Relaxed crystal structures

Cd2SiO4 (I-42m), relaxed in r2SCAN:
{"group": "I-42m", "cell": {"a": 5.273, "c": 7.702}, "sites": [["Cd", "4d", 0, 0.5, 0.25], ["Si", "2b", 0, 0, 0.5], ["O", "8i", 0.1831, 0.1831, 0.3835]]}
